Relaxed structures: P63/mmc LiO(0001) on C2/c Nb2O5(100)

6 cells of LiO(0001) on 2 of Nb2O5(100), with [01-10] along [001]; the film is strained by +4.7% and +3.2% in the plane and −0.3% along its normal. The learned potential PET-MAD placed the film on the substrate, for up to three pairs of terminations. DFT then relaxed up to 6 Å on each side of the interface, with the rest of the substrate held and the rest of the film rigid, and the same atoms of each slab alone.

The strained slab of P63/mmc LiO(0001) alone (60 Li and 60 O atoms), relaxed in r2SCAN+rVV10:
120
Lattice="0 5.5447 0 -9.7361 0 0 0 0 30.72" pbc="T T F"
Li -7.239 0.416 6.486
Li -3.992 0.416 6.486
Li -0.748 0.417 6.487
O -8.861 1.302 6.982
O -5.616 1.301 6.981
O -2.37 1.304 6.981
O -7.24 4.235 7.169
O -3.994 4.236 7.169
O -0.749 4.236 7.17
Li -7.243 2.425 7.672
Li -3.999 2.425 7.671
Li -0.753 2.426 7.671
Li -8.863 4.902 7.923
Li -5.618 4.904 7.923
Li -2.373 4.902 7.925
O -8.868 1.282 8.51
O -5.622 1.284 8.508
O -2.377 1.282 8.509
O -7.243 4.117 8.689
O -3.998 4.117 8.689
O -0.752 4.116 8.689
Li -7.246 0.403 9.7
Li -4.001 0.403 9.701
Li -0.754 0.404 9.7
Li -8.869 3.139 9.74
Li -5.623 3.14 9.739
Li -2.378 3.138 9.74
O -7.244 2.227 10.83
O -3.998 2.227 10.829
O -0.753 2.227 10.83
O -8.866 5.003 10.835
O -5.621 5.003 10.835
O -2.376 5.003 10.835
Li -8.866 1.312 11.591
Li -5.621 1.312 11.591
Li -2.375 1.312 11.591
Li -7.243 4.084 11.591
Li -3.998 4.084 11.591
Li -0.753 4.084 11.591
O -7.243 2.234 12.362
O -3.998 2.234 12.362
O -0.752 2.234 12.362
O -8.866 5.006 12.362
O -5.62 5.006 12.362
O -2.375 5.006 12.362
Li -7.243 0.39 13.475
Li -3.998 0.39 13.475
Li -0.752 0.39 13.475
Li -8.866 3.163 13.475
Li -5.62 3.163 13.475
Li -2.375 3.163 13.475
O -8.865 1.319 14.587
O -5.62 1.319 14.587
O -2.375 1.319 14.587
O -7.243 4.091 14.587
O -3.997 4.091 14.587
O -0.752 4.091 14.587
Li -7.243 2.241 15.359
Li -3.998 2.241 15.359
Li -0.752 2.241 15.359
Li -8.866 5.014 15.359
Li -5.62 5.014 15.359
Li -2.375 5.014 15.359
O -8.866 1.319 16.131
O -5.62 1.319 16.131
O -2.375 1.319 16.131
O -7.243 4.091 16.131
O -3.998 4.091 16.131
O -0.752 4.091 16.131
Li -7.243 0.39 17.243
Li -3.998 0.39 17.243
Li -0.752 0.39 17.243
Li -8.866 3.163 17.243
Li -5.62 3.163 17.243
Li -2.375 3.163 17.243
O -7.243 2.233 18.355
O -3.998 2.233 18.355
O -0.752 2.233 18.355
O -8.866 5.006 18.355
O -5.62 5.006 18.355
O -2.375 5.006 18.355
Li -8.866 1.312 19.127
Li -5.621 1.312 19.127
Li -2.375 1.312 19.127
Li -7.243 4.084 19.127
Li -3.998 4.084 19.127
Li -0.753 4.084 19.127
O -7.243 2.234 19.899
O -3.998 2.234 19.899
O -0.752 2.234 19.899
O -8.866 5.006 19.899
O -5.62 5.006 19.899
O -2.375 5.006 19.899
Li -7.248 0.381 20.976
Li -4.003 0.381 20.976
Li -0.757 0.381 20.976
Li -8.868 3.184 21.021
Li -5.623 3.184 21.021
Li -2.377 3.184 21.021
O -8.865 1.356 22.02
O -5.619 1.356 22.02
O -2.374 1.356 22.02
O -7.241 4.058 22.178
O -3.996 4.058 22.178
O -0.75 4.058 22.178
Li -7.241 2.131 22.802
Li -3.995 2.131 22.802
Li -0.75 2.131 22.802
Li -8.868 5.191 23.037
Li -5.622 5.191 23.037
Li -2.377 5.191 23.037
O -8.863 1.462 23.545
O -5.617 1.462 23.545
O -2.372 1.462 23.545
O -7.238 4.066 23.707
O -3.993 4.066 23.707
O -0.748 4.066 23.707
Li -8.863 3.186 24.205
Li -5.618 3.186 24.205
Li -2.373 3.186 24.205
